Relaxed crystal structures

Cu2NiS2 (P-421m), relaxed in r2SCAN:
{"group": "P-42_1m", "cell": {"a": 5.957, "c": 4.128}, "sites": [["Ni", "2a", 0, 0, 0], ["Cu", "4e", 0.1488, 0.6488, 0.7219], ["S", "4e", 0.2678, 0.7678, 0.2278]]}

NiPd3Cu2 (P4/mmm), relaxed in r2SCAN:
{"group": "P4/mmm", "cell": {"a": 2.95, "c": 9.066}, "sites": [["Ni", "1a", 0, 0, 0], ["Pd", "2h", 0.5, 0.5, 0.1639], ["Cu", "2g", 0, 0, 0.3332], ["Pd", "1d", 0.5, 0.5, 0.5]]}

Ni2Cu (Immm), relaxed in r2SCAN:
{"group": "Immm", "cell": {"a": 2.484, "b": 7.458, "c": 3.497}, "sites": [["Cu", "2a", 0, 0, 0], ["Ni", "4g", 0, 0.3312, 0]]}

Ni3Pt2Cu3 (R-3m), relaxed in r2SCAN:
{"group": "R-3m", "cell": {"a": 5.152, "c": 12.715}, "sites": [["Pt", "3a", 0, 0, 0], ["Pt", "3b", 0, 0, 0.5], ["Ni", "9e", 0.5, 0, 0], ["Cu", "9d", 0.5, 0, 0.5]]}

Ni2Cu3Au4 (I4/mmm), relaxed in r2SCAN:
{"group": "I4/mmm", "cell": {"a": 2.821, "c": 31.646}, "sites": [["Cu", "2a", 0, 0, 0], ["Au", "4e", 0, 0, 0.4424], ["Cu", "4e", 0, 0, 0.1152], ["Au", "4e", 0, 0, 0.3275], ["Ni", "4e", 0, 0, 0.2292]]}

NiCu3Au4 (P4/mmm), relaxed in r2SCAN:
{"group": "P4/mmm", "cell": {"a": 2.879, "c": 13.865}, "sites": [["Ni", "1a", 0, 0, 0], ["Au", "2h", 0.5, 0.5, 0.1216], ["Cu", "2g", 0, 0, 0.2469], ["Au", "2h", 0.5, 0.5, 0.3736], ["Cu", "1b", 0, 0, 0.5]]}

NiPd3Cu2 (P-3m1), relaxed in PBEsol:
{"group": "P-3m1", "cell": {"a": 2.672, "c": 12.598}, "sites": [["Ni", "1a", 0, 0, 0], ["Pd", "2d", "1/3", "2/3", 0.1647], ["Cu", "2d", "1/3", "2/3", 0.6675], ["Pd", "1b", 0, 0, 0.5]]}

Ni2Pd4Cu3 (I4/mmm), relaxed in r2SCAN:
{"group": "I4/mmm", "cell": {"a": 2.969, "c": 26.282}, "sites": [["Cu", "2a", 0, 0, 0], ["Pd", "4e", 0, 0, 0.443], ["Cu", "4e", 0, 0, 0.1135], ["Pd", "4e", 0, 0, 0.3291], ["Ni", "4e", 0, 0, 0.2273]]}

Ni3Pd5Cu4 (P4/mmm), relaxed in r2SCAN:
{"group": "P4/mmm", "cell": {"a": 2.948, "c": 17.6}, "sites": [["Ni", "1a", 0, 0, 0], ["Ni", "2h", 0.5, 0.5, 0.0687], ["Pd", "2g", 0, 0, 0.1547], ["Cu", "2h", 0.5, 0.5, 0.2417], ["Pd", "2g", 0, 0, 0.3274], ["Cu", "2h", 0.5, 0.5, 0.4139], ["Pd", "1b", 0, 0, 0.5]]}

CoNi2Cu2 (R-3m), relaxed in PBEsol:
{"group": "R-3m", "cell": {"a": 2.471, "c": 30.429}, "sites": [["Co", "3a", 0, 0, 0], ["Ni", "6c", 0, 0, 0.3982], ["Cu", "6c", 0, 0, 0.2009]]}

CoNiCu (P-3m1), relaxed in PBEsol:
{"group": "P-3m1", "cell": {"a": 2.467, "c": 12.135}, "sites": [["Co", "2d", "1/3", "2/3", 0.0806], ["Ni", "2c", 0, 0, 0.245], ["Cu", "2d", "1/3", "2/3", 0.5859]]}

CoNi2Cu2 (R-3m), relaxed in r2SCAN:
{"group": "R-3m", "cell": {"a": 2.481, "c": 30.653}, "sites": [["Co", "3a", 0, 0, 0], ["Ni", "6c", 0, 0, 0.3985], ["Cu", "6c", 0, 0, 0.2007]]}

CoNi2Cu2 (R-3m), relaxed in r2SCAN:
{"group": "R-3m", "cell": {"a": 2.481, "c": 61.326}, "sites": [["Co", "6c", 0, 0, 0.0493], ["Ni", "6c", 0, 0, 0.3498], ["Ni", "6c", 0, 0, 0.2515], ["Cu", "6c", 0, 0, 0.4489], ["Cu", "6c", 0, 0, 0.1496]]}

CoNi2Cu2 (P4/nmm), relaxed in r2SCAN:
{"group": "P4/nmm", "origin": 2, "cell": {"a": 2.479, "c": 17.714}, "sites": [["Ni", "2c", 0.25, 0.25, 0.0495], ["Co", "2c", 0.25, 0.25, 0.8529], ["Ni", "2c", 0.25, 0.25, 0.2431], ["Cu", "2c", 0.25, 0.25, 0.6553], ["Cu", "2c", 0.25, 0.25, 0.4482]]}
